Relaxed structures: I4/mmm Bi2O2Se(101) on R-3m YOF(0001)

2 cells of Bi2O2Se(101) on 4 of YOF(0001), with [010] along [1-210]; the film is strained by +2.2% and −2.5% in the plane and +0.5% along its normal. The learned potential PET-MAD placed the film on the substrate, for up to three pairs of terminations. DFT then relaxed up to 6 Å on each side of the interface, with the rest of the substrate held and the rest of the film rigid, and the same atoms of each slab alone.

The interface (24 Bi, 24 F, 48 O, 12 Se and 24 Y atoms), relaxed in r2SCAN+rVV10:
132
Lattice="3.786 0 0 0 13.1152 0 0 0 56" pbc="T T F"
F 1.896 1.097 7.54
F 0.003 4.375 7.54
F 1.896 7.654 7.54
F 0.003 10.933 7.54
Y 0 2.186 8.602
Y 1.893 5.464 8.602
Y 0 8.743 8.602
Y 1.893 12.022 8.602
O 0.002 0 9.173
O 1.895 3.279 9.173
O 0.002 6.558 9.173
O 1.895 9.836 9.173
O 0.001 2.186 10.858
O 1.894 5.465 10.858
O 0.001 8.744 10.858
O 1.894 12.023 10.858
Y 3.785 0 11.421
Y 1.892 3.279 11.421
Y 3.785 6.558 11.421
Y 1.892 9.837 11.421
F 1.893 1.093 12.48
F 0 4.372 12.48
F 1.893 7.65 12.48
F 0 10.929 12.48
F 0 0 13.836
F 1.893 3.279 13.836
F 0 6.558 13.836
F 1.893 9.836 13.836
Y 1.893 1.093 14.883
Y 0 4.372 14.883
Y 1.893 7.65 14.883
Y 0 10.929 14.883
O 0 2.186 15.438
O 1.893 5.465 15.438
O 0 8.743 15.438
O 1.893 12.022 15.438
O 1.893 1.093 17.155
O 0 4.372 17.155
O 1.893 7.65 17.155
O 0 10.929 17.155
Y 0 2.186 17.711
Y 1.893 5.465 17.711
Y 0 8.743 17.711
Y 1.893 12.022 17.711
F 0 0 18.757
F 1.893 3.279 18.757
F 0 6.558 18.757
F 1.893 9.836 18.757
F 3.78 2.186 20.128
F 1.891 5.461 20.121
F 3.785 8.745 20.125
F 1.889 12.02 20.122
Y 3.776 -0.001 21.173
Y 1.887 3.268 21.175
Y 0 6.562 21.162
Y 1.888 9.836 21.175
O 1.882 1.083 21.739
O 3.78 4.375 21.731
O 1.894 7.645 21.73
O 3.781 10.933 21.736
O 3.77 0.007 23.428
O 1.885 3.262 23.42
O 0.003 6.57 23.416
O 1.886 9.822 23.415
Y 1.875 1.071 24.004
Y 3.782 4.388 23.962
Y 1.897 7.642 23.986
Y 3.775 10.935 23.986
F 3.771 2.193 25.045
F 1.896 5.44 25.007
F 3.78 8.779 25.044
F 1.875 11.986 25.018
Bi 3.363 2.935 27.695
Bi 1.41 9.39 27.676
O 1.45 1.631 27.802
O 3.344 8.08 27.864
Se 3.361 11.34 28.704
Se 1.436 4.851 28.842
O 3.348 2.011 29.661
O 1.44 8.555 29.688
Bi 1.45 0.817 29.871
Bi 3.335 7.334 29.898
Bi 3.35 3.81 31.292
Bi 1.44 10.35 31.277
O 1.445 2.449 31.551
O 3.341 9.032 31.574
Se 1.439 5.984 32.548
Se 3.341 12.568 32.5
O 3.336 3.083 33.425
O 1.443 9.64 33.425
Bi 1.445 1.841 33.821
Bi 3.338 8.399 33.821
Bi 3.339 4.895 34.897
Bi 1.446 11.453 34.897
O 1.444 3.642 35.294
O 3.337 10.2 35.294
Se 3.334 0.673 36.218
Se 1.441 7.231 36.218
O 3.336 4.286 37.145
O 1.443 10.843 37.145
Bi 1.445 3.044 37.541
Bi 3.338 9.602 37.541
Bi 3.339 6.098 38.617
Bi 1.446 12.656 38.617
O 1.444 4.845 39.014
O 3.337 11.402 39.014
Se 3.334 1.876 39.938
Se 1.441 8.434 39.938
O 3.336 5.488 40.866
O 1.443 12.046 40.866
Bi 1.445 4.247 41.261
Bi 3.338 10.805 41.261
Bi 1.446 0.743 42.338
Bi 3.339 7.301 42.338
O 1.444 6.048 42.734
O 3.337 12.605 42.734
Se 3.334 3.079 43.658
Se 1.441 9.637 43.658
O 1.445 0.1 44.588
O 3.338 6.657 44.588
Bi 1.451 5.325 44.883
Bi 3.344 11.883 44.883
Bi 1.443 1.78 46.246
Bi 3.336 8.338 46.246
O 3.336 0.549 46.474
O 1.443 7.106 46.474
Se 3.341 4.294 47.33
Se 1.448 10.852 47.33
O 1.442 0.968 48.294
O 3.335 7.525 48.294
Bi 1.435 6.244 48.468
Bi 3.329 12.802 48.468

The strained slab of I4/mmm Bi2O2Se(101) alone (24 Bi, 24 O and 12 Se atoms), relaxed in r2SCAN+rVV10:
60
Lattice="3.786 0 0 0 13.1152 0 0 0 34.56" pbc="T T F"
Bi 3.308 2.861 6.869
Bi 1.414 9.419 6.869
O 1.415 1.578 7.059
O 3.307 8.136 7.06
Se 1.415 4.774 7.983
Se 3.307 11.331 7.983
O 3.308 1.996 8.867
O 1.416 8.553 8.867
Bi 1.415 0.798 9.097
Bi 3.308 7.356 9.098
Bi 3.313 3.791 10.482
Bi 1.418 10.349 10.482
O 1.416 2.444 10.762
O 3.308 9.002 10.763
Se 1.414 5.981 11.724
Se 3.307 12.538 11.724
O 3.309 3.065 12.624
O 1.416 9.623 12.624
Bi 1.418 1.824 13.02
Bi 3.311 8.382 13.02
Bi 3.312 4.878 14.096
Bi 1.419 11.435 14.096
O 1.417 3.625 14.492
O 3.31 10.182 14.492
Se 3.307 0.656 15.417
Se 1.414 7.214 15.417
O 3.309 4.268 16.344
O 1.416 10.826 16.344
Bi 1.418 3.027 16.74
Bi 3.311 9.585 16.74
Bi 3.312 6.081 17.816
Bi 1.419 12.638 17.816
O 1.417 4.827 18.212
O 3.31 11.385 18.212
Se 3.307 1.859 19.137
Se 1.414 8.417 19.137
O 3.309 5.471 20.064
O 1.416 12.029 20.064
Bi 1.418 4.23 20.46
Bi 3.311 10.788 20.46
Bi 1.419 0.726 21.536
Bi 3.312 7.284 21.536
O 1.417 6.03 21.933
O 3.31 12.588 21.933
Se 3.307 3.062 22.857
Se 1.414 9.62 22.857
O 1.418 0.082 23.787
O 3.311 6.64 23.787
Bi 1.424 5.308 24.082
Bi 3.317 11.866 24.082
Bi 1.415 1.763 25.445
Bi 3.309 8.321 25.445
O 3.308 0.531 25.673
O 1.415 7.089 25.673
Se 3.314 4.277 26.529
Se 1.421 10.834 26.529
O 1.415 0.95 27.493
O 3.308 7.508 27.493
Bi 1.408 6.227 27.667
Bi 3.301 12.785 27.667
